Relaxed structures: F-43m InSb(110) on Fd-3m Ge(110)

3 cells of InSb(110) on 4 of Ge(110), with [1-1-2] along [1-10]; the film is strained by +0.1% and +0.1% in the plane and +0.0% along its normal. The learned potential PET-MAD placed the film on the substrate, for up to three pairs of terminations. DFT then relaxed up to 6 Å on each side of the interface, with the rest of the substrate held and the rest of the film rigid, and the same atoms of each slab alone.

The strained slab of F-43m InSb(110) alone (30 In and 30 Sb atoms), relaxed in r2SCAN+rVV10:
60
Lattice="8.0016 0 0 0 11.316 0 0 0 34.56" pbc="T T F"
Sb 6.701 0.922 6.634
Sb 1.368 4.694 6.633
Sb 4.034 8.466 6.634
In 6.914 3.601 7.458
In 1.58 7.372 7.458
In 4.246 11.144 7.458
In 7.809 0.141 9.134
In 2.474 3.913 9.133
In 5.141 7.685 9.134
Sb 2.485 1.077 9.24
Sb 5.152 4.849 9.24
Sb 7.819 8.621 9.24
In 3.866 0.11 11.511
Sb 6.533 1.053 11.511
In 6.533 3.882 11.511
Sb 1.199 4.825 11.511
In 1.199 7.654 11.511
Sb 3.866 8.597 11.511
In 7.867 0.11 13.818
Sb 2.532 1.053 13.818
In 2.532 3.882 13.818
Sb 5.199 4.825 13.818
In 5.199 7.654 13.818
Sb 7.867 8.597 13.818
In 3.866 0.11 16.126
Sb 6.533 1.053 16.126
In 6.533 3.882 16.126
Sb 1.199 4.825 16.126
In 1.199 7.654 16.126
Sb 3.866 8.597 16.126
In 7.867 0.11 18.434
Sb 2.532 1.053 18.434
In 2.532 3.882 18.434
Sb 5.199 4.825 18.434
In 5.199 7.654 18.434
Sb 7.867 8.597 18.434
In 3.866 0.11 20.742
Sb 6.533 1.053 20.742
In 6.533 3.882 20.742
Sb 1.199 4.825 20.742
In 1.199 7.654 20.742
Sb 3.866 8.597 20.742
In 7.867 0.11 23.049
Sb 2.532 1.053 23.049
In 2.532 3.882 23.049
Sb 5.199 4.825 23.049
In 5.199 7.654 23.049
Sb 7.867 8.597 23.049
Sb 6.494 1.075 25.326
Sb 1.159 4.847 25.326
Sb 3.826 8.619 25.326
In 3.823 0.136 25.413
In 6.49 3.908 25.413
In 1.155 7.68 25.413
In 2.917 3.594 27.098
In 5.584 7.366 27.098
In 0.25 11.138 27.098
Sb 2.697 0.921 27.915
Sb 5.365 4.693 27.915
Sb 0.03 8.465 27.915
